Relaxed crystal structures

YTaO4 (I41/a), relaxed in r2SCANh:
{"group": "I4_1/a", "origin": 2, "cell": {"a": 5.188, "c": 10.931}, "sites": [["Y", "4b", 0, 0.25, 0.625], ["Ta", "4a", 0, 0.25, 0.125], ["O", "16f", 0.2479, 0.0704, 0.0342]]}

LuTaO4 (Pnna), relaxed in r2SCANh:
{"group": "Pnna", "cell": {"a": 5.228, "b": 10.077, "c": 5.349}, "sites": [["Lu", "4d", 0.3028, 0.25, 0.25], ["Ta", "4c", 0.25, 0, 0.7939], ["O", "8e", 0.5138, 0.1168, 0.9371], ["O", "8e", 0.1185, 0.1263, 0.5759]]}
